Relaxed point defects in HfTiO4 (P21212)

Each is one defect in a periodic cell, named by the atoms that it adds and removes. Nearby atoms may have rearranged, and its site needn't be the most stable one. Unless it was free, the lattice is the bulk crystal's, which may come from another functional.

One interstitial Ar atom (ArHf16O64Ti16), loosely relaxed in r2SCAN:
97
Lattice="-9.4136 0 5.6351 -9.4136 0 -5.6351 0 -10.1652 5.6351" pbc="T T T"
Hf -9.428 -0.036 -5.178
O -8.291 -0.917 -3.521
Ti -9.421 -2.567 -3.208
Ti -7.071 -0.06 -2.369
Ti -11.759 -0.046 -2.406
O -8.212 -3.4 -2.064
O -10.624 -1.728 -2.058
O -5.948 -1.689 -2.067
O -8.16 -5.9 -0.791
O -6.011 -4.356 -0.811
O -10.747 -4.282 -0.8
O -8.069 -0.858 -0.779
O -12.798 -0.83 -0.806
O -3.407 -0.835 -0.823
Hf -7.076 -2.617 -0.442
Hf -11.737 -2.536 -0.429
Hf -4.74 -0.087 0.442
Hf -9.456 -5.087 0.515
Hf -14.102 -5.04 0.465
Hf -14.13 -0.047 0.504
Hf -9.359 -0.038 0.531
Hf -4.681 -5.039 0.574
O -8.404 -8.458 0.835
O -10.482 -6.83 0.849
O -13.06 -3.362 0.848
O -5.781 -1.756 0.85
O -8.385 -3.389 0.857
O -3.68 -3.327 0.854
O -15.164 -1.753 0.85
O -10.432 -1.739 0.866
O -1.057 -1.712 0.85
O -5.852 -6.769 0.954
O -10.433 -9.327 2.106
O -5.813 -9.31 2.143
Ti -14.145 -7.669 2.128
O -8.33 -5.988 2.131
O -15.233 -4.19 2.097
O -10.535 -4.194 2.129
O -5.797 -4.188 2.133
O -1.171 -4.199 2.085
O -13.026 -0.913 2.12
O -3.61 -0.923 2.096
O -13.069 -5.989 2.201
O -3.624 -5.99 2.159
O -8.295 -0.912 2.165
Ti -9.458 -7.68 2.408
Ti -4.76 -7.643 2.411
Ti -14.13 -2.569 2.425
Ti -9.444 -2.577 2.463
Ti -4.708 -2.525 2.456
O -15.819 -6.743 3.127
Ti -16.52 -5.109 3.206
Ti -7.083 -5.105 3.236
O -12.603 -8.63 3.33
Ti -11.765 -5.075 3.33
Ti -2.366 -5.074 3.261
Ti -7.087 -0.019 3.312
O -8.168 -8.542 3.536
O -3.464 -8.525 3.535
O -1.273 -6.75 3.532
O -8.132 -3.451 3.536
O -10.67 -1.63 3.541
O -5.966 -6.754 3.559
O -10.645 -6.747 3.563
O -12.883 -3.441 3.559
O -3.473 -3.436 3.57
O -5.946 -1.651 3.579
Ar -14.109 -7.281 4.488
O -10.586 -4.098 4.729
O -6.036 -9.366 4.839
O -1.33 -9.366 4.826
O -8.105 -5.909 4.825
O -6.016 -4.281 4.825
O -8.122 -0.892 4.826
O -15.537 -9.398 4.917
O -10.653 -9.394 4.856
O -3.386 -5.91 4.853
Hf -7.101 -7.656 5.133
Hf -2.338 -7.629 5.13
O -12.46 -5.669 5.056
Hf -11.661 -7.712 5.194
Hf -16.6 -7.616 5.214
Hf -7.067 -2.587 5.212
Hf -11.766 -2.527 5.193
Hf -9.461 -5.079 6.069
O -5.689 -6.828 6.344
O -3.702 -8.482 6.39
O -10.411 -6.867 6.448
O -13.049 -8.497 6.486
O -8.329 -8.467 6.509
O -8.383 -3.405 6.48
O -10.524 -9.29 7.744
O -8.492 -5.919 7.732
O -5.775 -9.295 7.793
Ti -9.394 -7.592 8.035
Ti -11.775 -10.147 8.855
O -8.229 -8.564 9.228

One interstitial Ar atom (ArHf16O64Ti16, charge +2), loosely relaxed in r2SCAN:
97
Lattice="-9.4136 0 5.6351 -9.4136 0 -5.6351 0 -10.1652 5.6351" pbc="T T T"
Ar -8.008 -0.619 -3.291
Ti -9.75 -2.711 -3.083
O -8.211 -3.342 -2.162
O -5.763 -1.708 -2.04
O -10.673 -1.573 -2.008
O -8.157 -5.833 -0.858
O -10.689 -4.16 -0.91
O -6.12 -4.221 -0.848
O -12.804 -0.794 -0.772
O -3.546 -0.716 -0.791
O -8.15 -0.833 -0.673
Hf -11.771 -2.491 -0.415
Hf -7.081 -2.417 -0.432
Hf -9.549 -10.074 0.338
Hf -14.187 -5.083 0.401
Hf -4.754 -4.998 0.371
Hf -9.453 -5.038 0.458
O -8.455 -8.417 0.786
O -10.526 -6.717 0.756
O -5.768 -6.737 0.786
O -13.075 -3.383 0.819
O -8.411 -3.295 0.848
O -3.716 -3.312 0.83
O -15.148 -1.703 0.821
O -5.779 -1.693 0.91
O -10.54 -1.632 0.923
O -1.128 -1.605 0.925
O -3.61 -5.909 2.032
O -1.182 -4.246 2.048
O -10.541 -9.263 2.066
O -5.698 -9.207 2.114
O -13.03 -5.932 2.079
O -8.316 -5.92 2.051
O -5.841 -4.183 2.061
O -10.537 -4.128 2.092
O -15.093 -4.253 2.179
O -3.574 -0.919 2.236
O -13.099 -0.785 2.201
O -8.363 -0.844 2.178
Ti -4.699 -7.485 2.265
Ti -14.094 -2.701 2.329
Ti -9.406 -7.603 2.39
Ti -14.15 -7.465 2.419
Ti -9.372 -2.533 2.38
Ti -4.776 -2.619 2.466
Ti -11.743 -5.059 3.232
Ti -7.063 -5.119 3.226
Ti -16.555 -4.992 3.242
Ti -11.585 -0.002 3.163
Ti -11.771 -10.039 3.29
Ti -2.427 -5.107 3.27
Ti -5.017 -10.154 3.533
O -3.597 -8.578 3.509
O -12.895 -8.465 3.537
O -15.433 -6.668 3.535
O -5.95 -6.727 3.501
O -1.345 -6.718 3.492
O -10.701 -6.64 3.511
O -3.454 -3.416 3.543
O -8.345 -8.273 3.613
O -12.843 -3.367 3.558
O -8.198 -3.423 3.573
O -10.653 -1.569 3.631
O -5.974 -1.598 3.563
O -1.384 -9.265 4.729
O -5.916 -4.191 4.678
O -15.496 -9.261 4.842
O -10.76 -9.282 4.8
O -12.842 -5.852 4.774
O -8.036 -5.89 4.79
O -3.433 -5.881 4.768
O -10.756 -4.189 4.83
O -8.106 -0.757 4.87
O -5.86 -9.351 4.958
Hf -7.1 -7.696 5.104
Hf -7.026 -2.5 5.116
Hf -16.542 -7.553 5.17
Hf -2.424 -7.577 5.193
Hf -11.775 -7.543 5.154
Hf -11.818 -2.493 5.197
Hf -14.16 -10.109 6.018
Hf -9.375 -5.069 6.01
Hf -9.423 -10.128 6.075
O -13.085 -8.395 6.41
O -5.779 -6.778 6.442
O -10.41 -6.745 6.394
O -8.755 -2.923 6.419
Hf -4.678 -10.15 6.488
O -8.365 -8.421 6.488
O -3.667 -8.394 6.519
O -7.654 -3.932 6.547
O -10.552 -9.197 7.698
O -5.862 -9.194 7.841
O -8.391 -5.968 7.782
Ti -9.41 -7.533 8.007
Ti -7.144 -10.09 8.921
O -8.244 -8.469 9.198

One interstitial Ar atom (ArHf16O64Ti16, charge +4), loosely relaxed in r2SCAN:
97
Lattice="-9.4136 0 5.6351 -9.4136 0 -5.6351 0 -10.1652 5.6351" pbc="T T T"
Ar -8.038 -0.706 -3.386
Ti -9.782 -3.148 -2.427
O -8.048 -3.401 -2.082
O -5.78 -1.715 -2.047
O -10.668 -1.61 -2.022
O -8.125 -5.857 -0.851
O -6.021 -4.248 -0.854
O -10.558 -4.063 -0.932
O -12.8 -0.783 -0.796
O -3.569 -0.723 -0.827
O -8.12 -0.894 -0.692
Hf -11.836 -2.445 -0.355
Hf -7.009 -2.448 -0.397
Hf -9.318 -9.773 0.166
Hf -14.193 -5.113 0.42
Hf -4.684 -5 0.391
Hf -9.397 -5.102 0.534
O -0.953 -1.437 0.464
O -10.491 -6.776 0.758
O -5.741 -6.705 0.823
O -13.105 -3.403 0.834
O -8.384 -3.329 0.827
O -3.622 -3.318 0.835
O -15.147 -1.702 0.795
O -8.279 -8.277 0.903
O -5.703 -1.714 0.927
O -10.492 -1.617 0.859
O -0.424 -2.517 1.164
O -10.438 -9.282 2.004
O -3.604 -5.962 2.028
O -15.302 -4.186 2.023
O -10.55 -4.145 2.049
O -5.73 -9.199 2.11
O -13.039 -5.92 2.084
O -8.321 -5.902 2.121
O -1.152 -4.461 2.144
O -5.775 -4.179 2.109
O -8.326 -0.856 2.144
O -3.477 -0.939 2.185
O -13.137 -0.793 2.173
Ti -4.756 -7.519 2.309
Ti -14.199 -2.676 2.282
Ti -9.37 -2.519 2.328
Ti -14.057 -7.517 2.403
Ti -4.685 -2.609 2.443
Ti -9.377 -7.623 2.473
Ti -11.648 -10.076 3.233
Ti -2.498 -5.188 3.237
Ti -11.726 -5.085 3.211
Ti -7.059 -5.064 3.243
Ti -16.451 -5.107 3.28
Ti -5.047 -10.154 3.531
O -3.62 -8.581 3.507
O -12.837 -8.497 3.512
O -1.326 -6.764 3.519
O -15.378 -6.688 3.539
O -5.949 -6.71 3.541
O -10.669 -6.637 3.542
O -12.914 -3.415 3.504
O -8.155 -3.396 3.498
O -10.723 -1.595 3.471
O -5.926 -1.579 3.541
O -3.423 -3.444 3.575
O -8.346 -8.292 3.715
O -1.434 -9.307 4.712
O -15.483 -9.279 4.824
O -10.721 -9.309 4.766
O -12.81 -5.88 4.78
O -3.401 -5.874 4.805
O -10.768 -4.182 4.786
O -6.005 -4.202 4.777
O -8.079 -0.787 4.821
O -8.01 -5.821 4.887
O -5.859 -9.35 4.973
Hf -11.918 -2.517 4.999
Hf -6.978 -2.463 5.038
Hf -11.795 -7.605 5.149
Hf -7.07 -7.661 5.157
Hf -2.416 -7.592 5.19
Hf -16.428 -7.525 5.167
Hf -14.141 -10.103 6.021
Hf -9.359 -10.114 6.046
Hf -9.487 -5.144 6.003
O -8.586 -3.173 6.3
O -13.097 -8.408 6.413
O -10.419 -6.839 6.418
Hf -4.635 -10.162 6.469
O -3.638 -8.401 6.542
O -5.734 -6.813 6.476
O -8.297 -8.428 6.573
O -10.51 -9.197 7.691
O -8.343 -5.912 7.736
O -5.823 -9.205 7.837
Ti -9.386 -7.538 8.037
Ti -11.608 -10.145 8.746
Ti -7.113 -10.091 8.872
O -8.322 -8.543 9.367

One interstitial Ar atom (ArHf16O64Ti16, charge +1, atomic moments summing to 0.9 μB), loosely relaxed in r2SCAN:
97
Lattice="-9.4136 0 5.6351 -9.4136 0 -5.6351 0 -10.1652 5.6351" pbc="T T T"
Hf -9.439 -0.051 -5.177
O -8.307 -0.924 -3.516
Ti -9.459 -2.54 -3.224
Ti -7.064 -0.066 -2.378
Ti -11.783 -0.015 -2.386
O -10.632 -1.715 -2.059
O -5.945 -1.693 -2.062
O -8.213 -3.392 -2.047
O -8.137 -5.899 -0.777
O -6.023 -4.362 -0.825
O -10.739 -4.282 -0.794
O -8.068 -0.869 -0.781
O -3.397 -0.853 -0.839
O -12.799 -0.838 -0.805
Hf -7.067 -2.598 -0.408
Hf -11.734 -2.538 -0.423
Hf -4.733 -0.109 0.426
Hf -9.45 -5.093 0.522
Hf -14.095 -5.045 0.458
Hf -14.137 -0.022 0.471
Hf -9.364 -0.038 0.507
Hf -4.681 -5.043 0.599
O -10.471 -6.841 0.845
O -8.416 -8.494 0.871
O -13.061 -3.363 0.852
O -8.38 -3.393 0.865
O -3.674 -3.331 0.86
O -5.769 -1.762 0.864
O -15.157 -1.738 0.854
O -10.428 -1.736 0.868
O -1.054 -1.74 0.852
O -5.867 -6.766 0.962
O -10.472 -9.327 2.108
O -5.816 -9.312 2.134
Ti -14.097 -7.718 2.072
O -8.333 -6 2.142
O -15.236 -4.19 2.103
O -10.536 -4.199 2.137
O -5.798 -4.182 2.137
O -1.127 -4.218 2.103
O -13.021 -0.898 2.108
O -3.609 -0.918 2.102
O -13.061 -5.999 2.183
O -3.621 -5.986 2.165
O -8.293 -0.911 2.159
Ti -9.467 -7.69 2.426
Ti -4.769 -7.642 2.406
Ti -14.114 -2.547 2.418
Ti -9.424 -2.565 2.462
Ti -4.695 -2.52 2.47
O -15.91 -6.79 3.037
Ti -7.083 -5.11 3.24
Ti -16.572 -4.944 3.22
Ti -11.755 -5.082 3.313
Ti -2.36 -5.071 3.269
Ti -7.081 -0.022 3.309
O -12.67 -8.604 3.411
O -8.174 -8.557 3.547
O -3.454 -8.532 3.515
O -1.25 -6.754 3.529
O -8.134 -3.452 3.546
O -10.664 -1.639 3.545
O -5.966 -6.759 3.558
O -10.652 -6.749 3.56
O -12.879 -3.45 3.555
O -3.459 -3.443 3.57
O -5.941 -1.639 3.586
Ar -14.265 -7.101 4.398
O -6.028 -9.379 4.828
O -1.327 -9.376 4.82
O -8.091 -5.915 4.833
O -3.372 -5.913 4.847
O -6.01 -4.278 4.826
O -10.585 -4.134 4.75
O -8.108 -0.881 4.835
O -15.521 -9.354 4.886
O -10.666 -9.383 4.853
Hf -7.1 -7.668 5.129
Hf -2.315 -7.627 5.112
O -12.473 -5.702 5.06
Hf -11.664 -7.677 5.212
Hf -11.766 -2.557 5.18
Hf -7.057 -2.583 5.217
Hf -16.645 -7.638 5.266
Hf -9.433 -5.074 6.079
O -5.655 -6.852 6.319
O -3.656 -8.524 6.385
O -13.103 -8.441 6.421
O -8.326 -8.476 6.517
O -10.382 -6.849 6.467
O -8.36 -3.405 6.498
O -10.522 -9.28 7.737
O -5.772 -9.301 7.765
O -8.374 -5.946 7.771
Ti -9.42 -7.658 8.045
Ti -11.782 -10.16 8.865
O -8.249 -8.58 9.25

One interstitial Ar atom (ArHf16O64Ti16, charge +3, atomic moments summing to 0.9 μB), loosely relaxed in r2SCAN:
97
Lattice="-9.4136 0 5.6351 -9.4136 0 -5.6351 0 -10.1652 5.6351" pbc="T T T"
Ar -8.104 -0.743 -3.356
Ti -9.66 -3.061 -2.758
O -5.779 -1.734 -2.06
O -10.619 -1.63 -2.084
Ti -5.047 -0.012 -2.108
O -8.043 -3.43 -2.024
O -10.501 -4.067 -1.061
O -8.093 -5.876 -0.85
O -6.004 -4.255 -0.842
O -12.745 -0.811 -0.792
O -3.597 -0.717 -0.845
O -8.099 -0.887 -0.669
Hf -11.749 -2.498 -0.432
Hf -7.005 -2.458 -0.392
Hf -9.36 -9.767 0.214
Hf -14.186 -5.104 0.405
Hf -4.667 -5.008 0.404
Hf -9.396 -5.062 0.453
O -1.412 -1.116 0.643
O -10.477 -6.74 0.733
O -5.728 -6.726 0.809
O -13.075 -3.389 0.793
O -3.677 -3.292 0.808
O -15.152 -1.706 0.814
Hf -4.636 -0.003 0.834
O -8.28 -8.283 0.879
O -8.36 -3.327 0.863
O -10.484 -1.647 0.868
O -1.032 -2.362 1.038
O -5.733 -1.702 0.961
O -10.432 -9.202 2.046
O -3.591 -5.961 2.034
O -1.17 -4.437 2.048
O -15.245 -4.197 2.035
O -10.549 -4.149 2.012
O -5.714 -9.219 2.096
O -13.025 -5.933 2.072
O -8.311 -5.875 2.092
O -5.792 -4.182 2.113
O -8.337 -0.871 2.181
O -3.542 -0.916 2.25
O -13.118 -0.798 2.176
Ti -4.735 -7.532 2.287
Ti -14.147 -2.679 2.263
Ti -14.048 -7.513 2.397
Ti -9.36 -2.53 2.359
Ti -9.352 -7.571 2.463
Ti -4.753 -2.593 2.495
Ti -11.652 -10.064 3.249
Ti -2.45 -5.157 3.228
Ti -11.704 -5.081 3.197
Ti -7.052 -5.081 3.245
Ti -16.434 -5.089 3.285
O -3.605 -8.577 3.5
O -12.828 -8.496 3.521
O -15.352 -6.696 3.535
O -5.93 -6.713 3.523
O -1.308 -6.743 3.507
O -10.664 -6.646 3.532
O -12.889 -3.423 3.487
O -3.428 -3.448 3.547
O -10.697 -1.582 3.532
O -8.202 -3.417 3.576
O -5.982 -1.626 3.61
O -8.313 -8.288 3.675
O -1.403 -9.244 4.69
O -10.756 -4.212 4.736
O -15.48 -9.324 4.841
O -10.708 -9.32 4.78
O -12.798 -5.884 4.783
O -3.381 -5.846 4.795
O -6.003 -4.192 4.781
O -7.987 -5.858 4.86
O -8.151 -0.834 4.912
O -5.854 -9.363 4.965
Hf -11.902 -2.53 5.017
Hf -7.063 -7.681 5.144
Hf -16.41 -7.549 5.144
Hf -11.756 -7.588 5.167
Hf -2.418 -7.564 5.184
Hf -7.11 -2.553 5.221
Hf -14.105 -10.144 6.012
Hf -9.418 -5.072 5.981
Hf -9.362 -10.137 6.074
O -13.08 -8.424 6.398
O -10.37 -6.815 6.41
O -3.621 -8.417 6.535
O -5.715 -6.822 6.456
O -8.297 -8.441 6.55
O -8.427 -3.372 6.572
O -10.516 -9.204 7.688
O -8.308 -5.941 7.76
O -5.831 -9.23 7.852
Ti -9.359 -7.528 8.024
Ti -11.601 -10.135 8.763
Ti -7.079 -10.15 8.918
O -8.277 -8.551 9.329
